Relaxed structures from a DFT study of these cases:
- the reaction RuO4 → RuO3* + O* at a full inhibitor layer of 1,3-dimethylimidazol-2-ylidene (bound by IMe → C5H7N2* + ½ H2; 3.4 per nm²) on bare TiN(100)
- RuO4 adsorbed on a full inhibitor layer of 1,3-dimethylimidazol-2-ylidene (bound by IMe → C5H7N2* + ½ H2; 3.4 per nm²), less one molecule per cell, on bare TiN(100)
- the reaction RuO4 → RuO3* + O* at a full inhibitor layer of 1,3-dimethylimidazol-2-ylidene (bound by IMe → C5H7N2* + ½ H2; 3.4 per nm²), less one molecule per cell, on bare TiN(100)

They can include metastable forms and reference structures, such as a clean host or a free molecule. Learned potentials proposed many of the starting structures, and made any amorphous part.

A slab (C30H42N92O4RuTi80), relaxed in r2SCAN+rVV10 with the first 80 atoms held:
249
Lattice="13.3585 0 0 0 13.3585 0 0 0 25" pbc="T T F"
N 0 0 6
N 6.679 0 6
Ti 4.676 0.668 6
Ti 11.355 0.668 6
N 2.672 1.336 6
N 9.351 1.336 6
Ti 0.668 2.004 6
Ti 7.347 2.004 6
N 5.343 2.672 6
N 12.023 2.672 6
Ti 3.34 3.34 6
Ti 10.019 3.34 6
N 1.336 4.008 6
N 8.015 4.008 6
Ti 6.011 4.676 6
Ti 12.691 4.676 6
N 4.008 5.343 6
N 10.687 5.343 6
Ti 2.004 6.011 6
Ti 8.683 6.011 6
N 0 6.679 6
N 6.679 6.679 6
Ti 4.676 7.347 6
Ti 11.355 7.347 6
N 2.672 8.015 6
N 9.351 8.015 6
Ti 0.668 8.683 6
Ti 7.347 8.683 6
N 5.343 9.351 6
N 12.023 9.351 6
Ti 3.34 10.019 6
Ti 10.019 10.019 6
N 1.336 10.687 6
N 8.015 10.687 6
Ti 6.011 11.355 6
Ti 12.691 11.355 6
N 4.008 12.023 6
N 10.687 12.023 6
Ti 2.004 12.691 6
Ti 8.683 12.691 6
Ti 0 0 8.112
Ti 6.679 0 8.112
N 4.676 0.668 8.112
N 11.355 0.668 8.112
Ti 2.672 1.336 8.112
Ti 9.351 1.336 8.112
N 0.668 2.004 8.112
N 7.347 2.004 8.112
Ti 5.343 2.672 8.112
Ti 12.023 2.672 8.112
N 3.34 3.34 8.112
N 10.019 3.34 8.112
Ti 1.336 4.008 8.112
Ti 8.015 4.008 8.112
N 6.011 4.676 8.112
N 12.691 4.676 8.112
Ti 4.008 5.343 8.112
Ti 10.687 5.343 8.112
N 2.004 6.011 8.112
N 8.683 6.011 8.112
Ti 0 6.679 8.112
Ti 6.679 6.679 8.112
N 4.676 7.347 8.112
N 11.355 7.347 8.112
Ti 2.672 8.015 8.112
Ti 9.351 8.015 8.112
N 0.668 8.683 8.112
N 7.347 8.683 8.112
Ti 5.343 9.351 8.112
Ti 12.023 9.351 8.112
N 3.34 10.019 8.112
N 10.019 10.019 8.112
Ti 1.336 10.687 8.112
Ti 8.015 10.687 8.112
N 6.011 11.355 8.112
N 12.691 11.355 8.112
Ti 4.008 12.023 8.112
Ti 10.687 12.023 8.112
N 2.004 12.691 8.112
N 8.683 12.691 8.112
N 6.686 -0.001 10.229
Ti 11.384 0.639 10.234
Ti 4.695 0.654 10.222
N 2.668 1.332 10.234
N 9.351 1.338 10.231
Ti 0.643 2.014 10.241
Ti 7.305 2.001 10.216
N 5.334 2.677 10.235
N 12.025 2.664 10.234
Ti 3.358 3.361 10.229
Ti 10.061 3.358 10.207
N 1.335 3.999 10.236
N 8.012 4.008 10.229
Ti 5.984 4.693 10.239
Ti 12.694 4.678 10.231
N 10.683 5.343 10.242
N 3.996 5.354 10.241
Ti 1.984 5.989 10.233
Ti 8.672 6.027 10.227
N 0.01 6.681 10.236
N 6.684 6.687 10.244
Ti 4.701 7.335 10.242
Ti 11.384 7.318 10.242
N 2.669 8.017 10.245
Ti 0.642 8.709 10.238
N 5.342 9.352 10.239
Ti 3.357 10.042 10.241
Ti 10.037 10.032 10.244
Ti 6.014 11.36 10.239
N 4.005 12.028 10.226
N 10.69 12.023 10.238
Ti 1.978 12.658 10.249
Ti 8.672 12.666 10.231
N 9.357 8.02 10.268
Ti 7.328 8.705 10.256
N 12.019 9.347 10.271
N 1.34 10.68 10.281
N 8.018 10.685 10.258
Ti 12.697 11.352 10.256
N 0.006 13.351 10.258
Ti 2.67 1.331 12.206
Ti 9.347 1.345 12.2
Ti 7.995 4.018 12.204
N 12.697 4.655 12.25
Ti 2.675 8.008 12.218
N 4.672 0.683 12.314
N 11.34 0.681 12.338
N 0.682 1.987 12.348
N 7.352 2.03 12.336
N 3.319 3.323 12.319
N 9.998 3.323 12.329
N 6.02 4.675 12.347
N 1.996 6.021 12.344
N 8.666 6.006 12.32
N 4.657 7.345 12.335
N 11.353 7.307 12.293
Ti 9.346 7.997 12.285
N 0.699 8.695 12.328
N 3.352 10.011 12.337
N 9.992 10.033 12.317
N 6.014 11.366 12.325
N 8.694 12.719 12.313
Ti 6.678 0.033 12.383
Ti 12.039 2.641 12.37
Ti 5.336 2.686 12.412
Ti 1.329 3.995 12.413
Ti 4.013 5.329 12.383
Ti 6.664 6.701 12.395
N 7.366 8.7 12.372
Ti 5.348 9.344 12.418
Ti 8.013 10.724 12.425
N 12.7 11.341 12.365
Ti 4.012 12.023 12.378
Ti 10.684 12.05 12.409
N 2.007 12.7 12.362
Ti 0 13.35 12.425
Ti 10.657 5.26 12.54
Ti 1.388 10.684 12.48
Ti 13.351 6.674 12.565
Ti 12.024 9.398 12.557
O 10.715 5.416 14.304
O 13.133 6.734 14.327
O 11.745 9.063 14.277
C 3.988 12.152 14.53
C 6.924 0.118 14.555
C 5.095 2.768 14.62
C 12.202 2.911 14.572
C 1.089 4.043 14.583
C 4.031 5.055 14.611
C 6.534 6.964 14.62
H 3.341 7.605 14.595
C 5.323 9.18 14.608
C 10.81 12.063 14.591
H 10.142 1.212 14.665
H 1.853 1.331 14.676
H 7.234 4.34 14.716
C 7.868 11.146 14.685
C 13.058 13.226 14.683
H 7.653 0.909 14.772
Ru 11.262 7.232 14.752
H 3.893 13.215 14.77
H 4.462 1.911 14.884
H 1.174 5.09 14.864
H 8.487 8.52 14.882
C 1.922 10.719 14.865
H 10.79 11.004 14.856
H 4.967 11.841 14.893
H 5.989 0.424 15.026
H 9.283 2.758 14.966
H 1.921 3.508 15.048
H 4.301 9.266 14.981
H 5.852 10.053 14.99
H 9.927 12.529 15.037
H 6.051 2.598 15.128
N 13.206 3.574 15.189
N 4.48 3.941 15.244
H 8.77 5.176 15.155
H 1.789 6.959 15.226
N 5.932 8.01 15.245
N 7.37 12.28 15.248
H 0.257 8.606 15.314
N 3.01 11.419 15.31
N 11.973 12.645 15.258
C 10.014 2.046 15.358
C 2.854 7.094 15.425
C 7.743 4.958 15.461
H 9.945 9.332 15.497
N 11.292 2.683 15.557
N 3.522 5.823 15.612
N 6.983 6.18 15.637
C 1.681 1.017 15.704
C 8.896 9.13 15.686
N 0.445 0.276 15.751
N 8.182 10.376 15.76
N 1.44 10.162 16.022
H 2.508 0.406 16.058
C 0.31 9.269 16.167
H 12.738 9.828 16.233
H 9.658 1.637 16.304
H 1.594 1.91 16.321
H 2.995 7.709 16.314
H 7.746 4.411 16.404
O 10.912 7.264 16.408
C 12.905 3.795 16.516
C 4.233 4.012 16.6
C 6.004 7.87 16.615
H 8.797 8.583 16.62
C 7.379 12.206 16.624
C 12.053 12.681 16.635
C 3.182 11.301 16.67
C 11.696 3.234 16.751
C 3.623 5.199 16.833
C 6.67 6.716 16.865
C 7.9 10.998 16.949
C 13.209 13.309 16.948
H 0.449 8.681 17.074
C 2.186 10.509 17.122
H 0.215 4.34 17.16
H 4.013 11.769 17.17
H 7.013 13.015 17.231
H 4.523 3.218 17.267
H 5.582 8.609 17.275
H 11.277 12.26 17.25
H 11.094 3.181 17.642
H 3.277 5.659 17.742
H 6.946 6.235 17.787
H 0.296 0.204 17.894
H 8.091 10.526 17.898
H 1.94 10.153 18.108

A slab (C30H42N92O4RuTi80, net moment 1 μB), relaxed in r2SCAN+rVV10 with the first 80 atoms held:
249
Lattice="13.3585 0 0 0 13.3585 0 0 0 25" pbc="T T F"
N 0 0 6
N 6.679 0 6
Ti 4.676 0.668 6
Ti 11.355 0.668 6
N 2.672 1.336 6
N 9.351 1.336 6
Ti 0.668 2.004 6
Ti 7.347 2.004 6
N 5.343 2.672 6
N 12.023 2.672 6
Ti 3.34 3.34 6
Ti 10.019 3.34 6
N 1.336 4.008 6
N 8.015 4.008 6
Ti 6.011 4.676 6
Ti 12.691 4.676 6
N 4.008 5.343 6
N 10.687 5.343 6
Ti 2.004 6.011 6
Ti 8.683 6.011 6
N 0 6.679 6
N 6.679 6.679 6
Ti 4.676 7.347 6
Ti 11.355 7.347 6
N 2.672 8.015 6
N 9.351 8.015 6
Ti 0.668 8.683 6
Ti 7.347 8.683 6
N 5.343 9.351 6
N 12.023 9.351 6
Ti 3.34 10.019 6
Ti 10.019 10.019 6
N 1.336 10.687 6
N 8.015 10.687 6
Ti 6.011 11.355 6
Ti 12.691 11.355 6
N 4.008 12.023 6
N 10.687 12.023 6
Ti 2.004 12.691 6
Ti 8.683 12.691 6
Ti 0 0 8.112
Ti 6.679 0 8.112
N 4.676 0.668 8.112
N 11.355 0.668 8.112
Ti 2.672 1.336 8.112
Ti 9.351 1.336 8.112
N 0.668 2.004 8.112
N 7.347 2.004 8.112
Ti 5.343 2.672 8.112
Ti 12.023 2.672 8.112
N 3.34 3.34 8.112
N 10.019 3.34 8.112
Ti 1.336 4.008 8.112
Ti 8.015 4.008 8.112
N 6.011 4.676 8.112
N 12.691 4.676 8.112
Ti 4.008 5.343 8.112
Ti 10.687 5.343 8.112
N 2.004 6.011 8.112
N 8.683 6.011 8.112
Ti 0 6.679 8.112
Ti 6.679 6.679 8.112
N 4.676 7.347 8.112
N 11.355 7.347 8.112
Ti 2.672 8.015 8.112
Ti 9.351 8.015 8.112
N 0.668 8.683 8.112
N 7.347 8.683 8.112
Ti 5.343 9.351 8.112
Ti 12.023 9.351 8.112
N 3.34 10.019 8.112
N 10.019 10.019 8.112
Ti 1.336 10.687 8.112
Ti 8.015 10.687 8.112
N 6.011 11.355 8.112
N 12.691 11.355 8.112
Ti 4.008 12.023 8.112
Ti 10.687 12.023 8.112
N 2.004 12.691 8.112
N 8.683 12.691 8.112
Ti 11.384 0.641 10.231
Ti 4.693 0.654 10.221
N 2.667 1.332 10.233
N 9.351 1.34 10.232
Ti 0.643 2.014 10.239
Ti 7.303 1.999 10.212
N 5.333 2.678 10.234
N 12.025 2.665 10.235
Ti 3.358 3.361 10.228
Ti 10.064 3.364 10.205
N 1.333 4 10.235
N 8.012 4.01 10.229
Ti 5.983 4.694 10.238
Ti 12.689 4.682 10.235
N 10.683 5.343 10.229
N 3.996 5.354 10.24
Ti 1.987 5.989 10.231
Ti 8.679 6.033 10.227
N 0.01 6.682 10.228
N 6.686 6.687 10.247
Ti 4.702 7.337 10.242
N 2.668 8.018 10.246
Ti 0.636 8.71 10.239
N 5.343 9.352 10.241
Ti 3.356 10.042 10.241
Ti 6.014 11.36 10.24
N 4.004 12.028 10.226
N 10.689 12.022 10.239
Ti 1.978 12.658 10.248
Ti 8.672 12.662 10.229
N 6.685 13.357 10.225
Ti 11.377 7.32 10.263
N 9.358 8.018 10.285
Ti 7.332 8.706 10.255
N 12.019 9.349 10.265
Ti 10.039 10.023 10.252
N 1.34 10.679 10.281
N 8.019 10.684 10.265
Ti 12.696 11.35 10.257
N 0.005 13.35 10.259
Ti 2.67 1.331 12.205
Ti 9.343 1.345 12.198
Ti 7.992 4.014 12.2
N 12.697 4.653 12.25
Ti 2.678 8.009 12.219
N 4.669 0.685 12.312
N 11.34 0.683 12.335
N 0.682 1.988 12.346
N 7.35 2.034 12.326
N 3.319 3.324 12.316
N 9.995 3.313 12.31
N 6.019 4.676 12.345
N 1.998 6.02 12.339
N 8.663 5.996 12.324
N 4.658 7.346 12.337
N 11.376 7.309 12.285
Ti 9.341 7.991 12.339
N 0.698 8.697 12.336
N 3.353 10.01 12.338
N 9.988 10.036 12.323
N 6.013 11.368 12.327
N 8.691 12.723 12.314
Ti 6.675 0.037 12.374
Ti 12.04 2.637 12.371
Ti 5.332 2.69 12.411
Ti 1.33 3.991 12.414
Ti 4.014 5.333 12.382
Ti 6.662 6.698 12.403
N 7.369 8.7 12.375
Ti 5.346 9.344 12.42
Ti 8.011 10.733 12.444
N 12.7 11.346 12.363
Ti 4.01 12.023 12.379
Ti 10.681 12.061 12.408
N 2.007 12.7 12.362
Ti 0.003 13.351 12.427
Ti 1.389 10.682 12.48
Ti 10.644 5.259 12.614
Ti 0 6.674 12.565
Ti 12.018 9.417 12.627
O 13.103 6.73 14.31
O 11.721 9.132 14.315
O 10.731 5.178 14.351
C 6.896 0.179 14.534
Ru 11.143 7.167 14.476
C 3.979 12.141 14.532
H 10.115 1.215 14.644
C 5.093 2.786 14.619
C 12.223 2.872 14.575
C 1.099 4.027 14.583
C 4.028 5.07 14.605
C 6.546 6.969 14.627
H 3.346 7.625 14.587
C 5.339 9.185 14.606
C 10.803 12.081 14.586
H 1.869 1.306 14.683
H 7.282 4.367 14.705
C 7.855 11.218 14.719
C 13.063 13.218 14.682
H 7.598 0.993 14.751
H 3.878 13.203 14.772
H 4.462 1.928 14.891
H 1.158 5.076 14.865
H 8.53 8.647 14.942
C 1.916 10.696 14.861
H 10.756 11.024 14.851
H 4.959 11.833 14.897
H 5.944 0.465 14.981
H 9.333 2.796 14.983
H 1.946 3.512 15.044
H 4.321 9.287 14.988
H 5.884 10.057 14.97
H 9.931 12.571 15.027
H 6.051 2.624 15.124
N 13.232 3.524 15.194
N 4.477 3.959 15.24
H 8.8 5.192 15.239
H 1.787 6.975 15.203
N 5.941 8.016 15.247
H 0.224 8.586 15.299
N 3 11.401 15.307
N 7.36 12.368 15.252
N 11.979 12.633 15.253
C 10.025 2.038 15.356
C 2.851 7.111 15.411
C 7.757 4.969 15.486
N 11.33 2.612 15.566
N 3.518 5.841 15.603
N 6.99 6.188 15.649
C 1.691 0.995 15.711
H 9.945 9.407 15.686
N 0.458 0.248 15.752
C 8.878 9.234 15.787
N 8.176 10.486 15.816
O 10.366 7.172 16.008
N 1.438 10.128 16.015
H 2.519 0.389 16.072
C 0.317 9.223 16.169
H 9.651 1.622 16.293
H 1.596 1.891 16.324
H 2.984 7.725 16.302
H 12.745 9.774 16.291
H 7.712 4.402 16.416
C 12.948 3.711 16.531
C 4.231 4.033 16.596
C 6.006 7.881 16.617
C 7.377 12.339 16.629
C 12.068 12.646 16.629
H 8.682 8.678 16.698
C 3.173 11.279 16.667
C 11.744 3.14 16.767
C 3.62 5.22 16.825
C 6.672 6.728 16.872
C 13.228 13.263 16.947
C 7.9 11.142 16.988
H 0.498 8.605 17.05
C 2.183 10.478 17.115
H 0.267 4.239 17.18
H 4.001 11.75 17.17
H 11.292 12.219 17.242
H 7.01 13.167 17.21
H 4.524 3.243 17.266
H 5.584 8.623 17.273
H 11.153 3.063 17.663
H 3.276 5.683 17.734
H 6.95 6.252 17.796
H 0.321 0.141 17.895
H 8.097 10.698 17.948
H 1.94 10.118 18.1

A slab (C30H42N92O4RuTi80), relaxed in r2SCAN+rVV10 with the first 80 atoms held:
249
Lattice="13.3585 0 0 0 13.3585 0 0 0 25" pbc="T T F"
N 0 0 6
N 6.679 0 6
Ti 4.676 0.668 6
Ti 11.355 0.668 6
N 2.672 1.336 6
N 9.351 1.336 6
Ti 0.668 2.004 6
Ti 7.347 2.004 6
N 5.343 2.672 6
N 12.023 2.672 6
Ti 3.34 3.34 6
Ti 10.019 3.34 6
N 1.336 4.008 6
N 8.015 4.008 6
Ti 6.011 4.676 6
Ti 12.691 4.676 6
N 4.008 5.343 6
N 10.687 5.343 6
Ti 2.004 6.011 6
Ti 8.683 6.011 6
N 0 6.679 6
N 6.679 6.679 6
Ti 4.676 7.347 6
Ti 11.355 7.347 6
N 2.672 8.015 6
N 9.351 8.015 6
Ti 0.668 8.683 6
Ti 7.347 8.683 6
N 5.343 9.351 6
N 12.023 9.351 6
Ti 3.34 10.019 6
Ti 10.019 10.019 6
N 1.336 10.687 6
N 8.015 10.687 6
Ti 6.011 11.355 6
Ti 12.691 11.355 6
N 4.008 12.023 6
N 10.687 12.023 6
Ti 2.004 12.691 6
Ti 8.683 12.691 6
Ti 0 0 8.112
Ti 6.679 0 8.112
N 4.676 0.668 8.112
N 11.355 0.668 8.112
Ti 2.672 1.336 8.112
Ti 9.351 1.336 8.112
N 0.668 2.004 8.112
N 7.347 2.004 8.112
Ti 5.343 2.672 8.112
Ti 12.023 2.672 8.112
N 3.34 3.34 8.112
N 10.019 3.34 8.112
Ti 1.336 4.008 8.112
Ti 8.015 4.008 8.112
N 6.011 4.676 8.112
N 12.691 4.676 8.112
Ti 4.008 5.343 8.112
Ti 10.687 5.343 8.112
N 2.004 6.011 8.112
N 8.683 6.011 8.112
Ti 0 6.679 8.112
Ti 6.679 6.679 8.112
N 4.676 7.347 8.112
N 11.355 7.347 8.112
Ti 2.672 8.015 8.112
Ti 9.351 8.015 8.112
N 0.668 8.683 8.112
N 7.347 8.683 8.112
Ti 5.343 9.351 8.112
Ti 12.023 9.351 8.112
N 3.34 10.019 8.112
N 10.019 10.019 8.112
Ti 1.336 10.687 8.112
Ti 8.015 10.687 8.112
N 6.011 11.355 8.112
N 12.691 11.355 8.112
Ti 4.008 12.023 8.112
Ti 10.687 12.023 8.112
N 2.004 12.691 8.112
N 8.683 12.691 8.112
Ti 11.381 0.646 10.235
Ti 4.704 0.652 10.22
N 2.673 1.333 10.232
N 9.355 1.344 10.236
Ti 0.639 2.008 10.237
Ti 7.315 1.996 10.222
N 5.34 2.672 10.229
N 12.029 2.675 10.24
Ti 3.361 3.354 10.234
Ti 10.07 3.372 10.22
N 1.338 3.996 10.232
N 8.019 4.007 10.231
Ti 5.994 4.691 10.243
Ti 12.705 4.696 10.249
N 10.692 5.35 10.24
Ti 2.005 6.005 10.243
Ti 8.683 6.019 10.225
N 9.35 8.024 10.249
Ti 0.661 8.697 10.238
N 12.014 9.358 10.234
Ti 10.034 10.041 10.231
N 8.011 10.681 10.241
Ti 6.006 11.356 10.243
Ti 12.695 11.362 10.243
N 4.001 12.014 10.23
N 10.689 12.029 10.236
Ti 1.99 12.667 10.245
Ti 8.672 12.668 10.23
N 6.689 13.352 10.238
N 4.009 5.342 10.266
N 0.016 6.686 10.266
N 6.672 6.683 10.25
Ti 4.66 7.334 10.265
Ti 11.39 7.321 10.255
N 2.666 8.013 10.274
Ti 7.307 8.694 10.25
N 5.33 9.344 10.251
Ti 3.34 10.006 10.257
N 1.339 10.692 10.277
N 0.006 13.356 10.253
Ti 2.674 1.324 12.207
Ti 9.349 1.345 12.206
Ti 8.023 4.021 12.211
N 2.045 5.889 12.22
Ti 9.324 8.018 12.232
N 0.598 8.777 12.189
N 4.683 0.664 12.31
N 11.341 0.693 12.342
N 0.685 1.998 12.343
N 7.37 2.017 12.347
N 3.33 3.312 12.338
N 10.017 3.349 12.34
N 12.712 4.694 12.266
N 8.681 6.015 12.324
N 11.328 7.34 12.28
N 10.003 10.024 12.312
N 6.014 11.353 12.323
N 8.701 12.713 12.306
Ti 6.696 0.007 12.407
Ti 13.35 0.008 12.411
Ti 5.357 2.668 12.387
Ti 12.026 2.656 12.376
Ti 1.338 3.989 12.424
N 6.031 4.666 12.355
Ti 6.677 6.68 12.39
N 4.636 7.328 12.361
N 7.356 8.689 12.357
Ti 5.324 9.316 12.437
N 3.324 10 12.359
Ti 8.009 10.702 12.382
N 12.69 11.354 12.352
Ti 4.023 12.028 12.378
Ti 10.688 12.053 12.409
N 2.011 12.707 12.363
Ti 4.031 5.301 12.453
Ti 12.027 9.394 12.534
Ti 1.368 10.742 12.474
Ti 10.711 5.331 12.589
Ti 2.576 7.977 12.576
Ti 0.084 6.753 12.663
O 1.624 7.522 13.97
O 11.9 9.029 14.283
O 10.695 5.542 14.362
Ru 11.892 7.092 14.478
C 4.053 12.098 14.519
H 10.194 1.206 14.648
H 1.778 1.547 14.611
C 5.171 2.643 14.559
C 12.192 2.969 14.573
C 1.027 4.205 14.584
C 6.556 6.904 14.609
C 5.34 9.116 14.631
C 7.968 10.979 14.608
C 10.841 12.078 14.601
C 7.011 13.314 14.601
H 7.222 4.287 14.657
H 8.519 8.297 14.712
C 13.06 13.293 14.654
H 7.762 0.727 14.816
H 4.569 1.755 14.788
C 4.108 4.945 14.833
H 1.064 5.273 14.83
H 5.03 11.751 14.848
H 4.006 13.162 14.773
C 1.872 10.87 14.927
H 10.874 11.023 14.886
H 6.153 2.455 15.007
H 9.269 2.703 14.987
H 4.303 9.136 14.983
H 6.107 0.253 15.134
H 1.88 3.747 15.095
H 8.787 5.068 15.127
H 10.08 9.068 15.143
H 5.816 10.001 15.055
H 9.939 12.501 15.052
N 13.166 3.678 15.193
N 7.485 12.083 15.236
N 4.572 3.746 15.3
H 3.374 7.527 15.341
N 5.994 7.961 15.25
N 3.069 11.404 15.318
N 11.976 12.734 15.25
C 10.037 2.02 15.357
C 7.75 4.872 15.416
C 9.049 8.898 15.453
C 1.693 1.116 15.608
N 11.289 2.708 15.555
N 7.028 6.114 15.611
N 8.36 10.163 15.622
N 0.434 0.415 15.699
H 2.524 0.444 15.814
H 12.666 10.235 15.757
N 3.698 5.575 15.983
O 12.6 6.831 16.03
N 1.343 10.453 16.123
H 2 6.807 16.153
C 3.088 6.88 16.154
H 0.146 8.736 16.165
H 9.71 1.579 16.299
H 1.701 1.939 16.323
H 7.723 4.304 16.346
H 9.037 8.354 16.396
C 0.078 9.8 16.375
C 12.855 3.885 16.52
C 6.124 7.83 16.616
C 7.575 11.948 16.605
C 12.042 12.859 16.623
C 4.428 3.634 16.666
C 3.279 11.292 16.674
C 11.67 3.276 16.752
C 6.776 6.663 16.847
C 8.131 10.735 16.849
C 13.19 0.157 16.907
C 3.873 4.787 17.094
H 3.444 7.295 17.097
H 4.183 11.655 17.131
H 4.746 2.75 17.192
H 0.125 4.484 17.155
C 2.185 10.688 17.182
H 5.735 8.574 17.289
H 11.266 12.465 17.257
H 7.238 12.723 17.271
H 13.189 9.947 17.427
H 11.072 3.194 17.643
H 0.263 0.476 17.84
H 7.072 6.179 17.762
H 8.374 10.23 17.769
H 3.6 5.129 18.078
H 1.921 10.408 18.186

A slab (C25H35N90O4RuTi80), relaxed in r2SCAN+rVV10 with the first 80 atoms held:
235
Lattice="13.3585 0 0 0 13.3585 0 0 0 25" pbc="T T F"
N 0 0 6
N 6.679 0 6
Ti 4.676 0.668 6
Ti 11.355 0.668 6
N 2.672 1.336 6
N 9.351 1.336 6
Ti 0.668 2.004 6
Ti 7.347 2.004 6
N 5.343 2.672 6
N 12.023 2.672 6
Ti 3.34 3.34 6
Ti 10.019 3.34 6
N 1.336 4.008 6
N 8.015 4.008 6
Ti 6.011 4.676 6
Ti 12.691 4.676 6
N 4.008 5.343 6
N 10.687 5.343 6
Ti 2.004 6.011 6
Ti 8.683 6.011 6
N 0 6.679 6
N 6.679 6.679 6
Ti 4.676 7.347 6
Ti 11.355 7.347 6
N 2.672 8.015 6
N 9.351 8.015 6
Ti 0.668 8.683 6
Ti 7.347 8.683 6
N 5.343 9.351 6
N 12.023 9.351 6
Ti 3.34 10.019 6
Ti 10.019 10.019 6
N 1.336 10.687 6
N 8.015 10.687 6
Ti 6.011 11.355 6
Ti 12.691 11.355 6
N 4.008 12.023 6
N 10.687 12.023 6
Ti 2.004 12.691 6
Ti 8.683 12.691 6
Ti 0 0 8.112
Ti 6.679 0 8.112
N 4.676 0.668 8.112
N 11.355 0.668 8.112
Ti 2.672 1.336 8.112
Ti 9.351 1.336 8.112
N 0.668 2.004 8.112
N 7.347 2.004 8.112
Ti 5.343 2.672 8.112
Ti 12.023 2.672 8.112
N 3.34 3.34 8.112
N 10.019 3.34 8.112
Ti 1.336 4.008 8.112
Ti 8.015 4.008 8.112
N 6.011 4.676 8.112
N 12.691 4.676 8.112
Ti 4.008 5.343 8.112
Ti 10.687 5.343 8.112
N 2.004 6.011 8.112
N 8.683 6.011 8.112
Ti 0 6.679 8.112
Ti 6.679 6.679 8.112
N 4.676 7.347 8.112
N 11.355 7.347 8.112
Ti 2.672 8.015 8.112
Ti 9.351 8.015 8.112
N 0.668 8.683 8.112
N 7.347 8.683 8.112
Ti 5.343 9.351 8.112
Ti 12.023 9.351 8.112
N 3.34 10.019 8.112
N 10.019 10.019 8.112
Ti 1.336 10.687 8.112
Ti 8.015 10.687 8.112
N 6.011 11.355 8.112
N 12.691 11.355 8.112
Ti 4.008 12.023 8.112
Ti 10.687 12.023 8.112
N 2.004 12.691 8.112
N 8.683 12.691 8.112
N 0.007 0.006 10.244
N 6.686 0.011 10.241
Ti 4.689 0.649 10.233
Ti 11.379 0.653 10.247
N 2.67 1.334 10.246
N 9.352 1.341 10.243
Ti 0.649 2.017 10.248
Ti 7.317 2.022 10.225
N 5.333 2.673 10.248
N 12.017 2.663 10.245
Ti 3.356 3.36 10.236
Ti 10.037 3.378 10.23
N 1.33 4.002 10.245
N 8.012 3.997 10.242
Ti 6.012 4.681 10.246
Ti 12.675 4.654 10.231
N 4.011 5.34 10.237
Ti 2.01 5.974 10.223
Ti 8.656 5.979 10.241
N 0.001 6.681 10.233
Ti 4.703 7.307 10.229
Ti 11.33 7.302 10.213
N 2.683 8.012 10.239
N 9.351 8.014 10.246
Ti 0.68 8.716 10.231
Ti 7.357 8.68 10.235
N 5.347 9.35 10.239
N 12.017 9.348 10.237
Ti 3.339 10.054 10.224
Ti 10.01 10.058 10.241
N 1.336 10.688 10.24
N 8.012 10.682 10.249
Ti 6.03 11.382 10.238
Ti 12.701 11.378 10.241
N 4.008 12.027 10.242
N 10.689 12.03 10.239
Ti 8.669 12.668 10.235
N 10.68 5.344 10.254
N 6.684 6.68 10.255
Ti 1.987 12.663 10.252
Ti 2.662 1.33 12.231
Ti 9.36 1.329 12.213
Ti 13.355 6.684 12.206
Ti 2.667 8.014 12.216
Ti 9.355 8.031 12.235
Ti 5.359 9.345 12.213
Ti 12.035 9.353 12.216
N 11.341 0.68 12.345
N 7.348 2.01 12.329
N 3.311 3.328 12.335
N 10.028 3.318 12.299
N 5.999 4.671 12.276
N 12.675 4.707 12.31
N 2 6.031 12.346
N 8.685 6.017 12.28
N 11.362 7.363 12.34
N 7.352 8.69 12.344
N 3.362 9.988 12.315
N 12.693 11.33 12.34
N 6.005 11.354 12.327
N 8.697 12.709 12.321
Ti 6.665 0.004 12.41
N 4.663 0.668 12.369
N 0.679 2.002 12.359
Ti 5.319 2.674 12.428
Ti 12.041 2.678 12.393
Ti 1.334 4.009 12.421
Ti 3.99 5.352 12.375
N 4.686 7.357 12.361
N 0.668 8.665 12.372
N 10.028 10.005 12.382
Ti 1.359 10.671 12.387
Ti 8.019 10.72 12.407
Ti 4.002 12.005 12.422
Ti 10.697 12.019 12.42
N 2.011 12.696 12.361
Ti 13.342 13.344 12.392
Ti 8.001 3.977 12.559
Ti 10.693 5.347 12.644
Ti 6.679 6.681 12.654
O 8.04 4.112 14.33
O 10.41 5.44 14.4
O 6.988 6.583 14.411
C 6.897 0.022 14.592
H 10.218 1.254 14.627
C 5.197 2.879 14.617
C 12.226 2.968 14.609
C 1.056 4.229 14.61
C 4.233 5.204 14.573
H 12.454 10.045 14.642
C 1.691 10.621 14.614
C 7.865 11.055 14.642
C 3.992 11.665 14.624
C 10.821 12.088 14.629
C 13.077 13.214 14.608
H 2.567 7.348 14.731
H 7.59 0.838 14.837
H 1.659 1.855 14.826
H 1.017 5.313 14.794
H 4.844 11.003 14.83
H 2.477 0.265 14.859
H 4.173 8.129 14.899
H 8.233 8.351 14.898
H 4.463 2.143 14.978
H 6.172 2.613 15.029
H 10.727 11.073 15.028
H 9.948 12.625 15.012
H 5.948 0.279 15.069
H 9.297 2.713 15.145
Ru 8.638 5.791 15.108
H 9.87 9.056 15.065
N 13.219 3.655 15.234
H 1.931 3.872 15.166
N 4.842 4.172 15.203
H 13.075 8.443 15.156
N 2.814 11.047 15.249
N 7.401 12.179 15.249
H 4.2 12.585 15.183
N 12.005 12.687 15.251
C 1.808 0.937 15.396
C 10.081 1.999 15.412
C 3.46 7.442 15.359
C 12.979 9.498 15.426
N 4.048 6.135 15.549
C 8.878 8.971 15.521
N 0.531 0.285 15.611
N 11.346 2.676 15.602
N 0.917 10.115 15.616
N 8.275 10.274 15.677
H 9.818 1.467 16.327
H 3.15 7.843 16.322
H 12.401 9.586 16.345
H 2.25 1.189 16.359
C 5.067 4.471 16.528
H 8.969 8.488 16.491
C 12.94 3.804 16.576
C 2.731 10.817 16.608
C 7.522 12.09 16.619
C 12.151 12.793 16.621
C 13.342 0.04 16.849
C 11.754 3.192 16.808
C 4.57 5.711 16.751
O 8.751 6.017 16.765
C 1.533 10.228 16.842
C 8.078 10.883 16.892
H 5.573 3.784 17.184
H 0.251 4.329 17.235
H 3.529 11.094 17.275
H 11.391 12.438 17.296
H 7.2 12.889 17.263
H 4.56 6.326 17.633
H 11.169 3.085 17.705
H 0.478 0.32 17.763
H 1.062 9.904 17.754
H 8.33 10.403 17.821
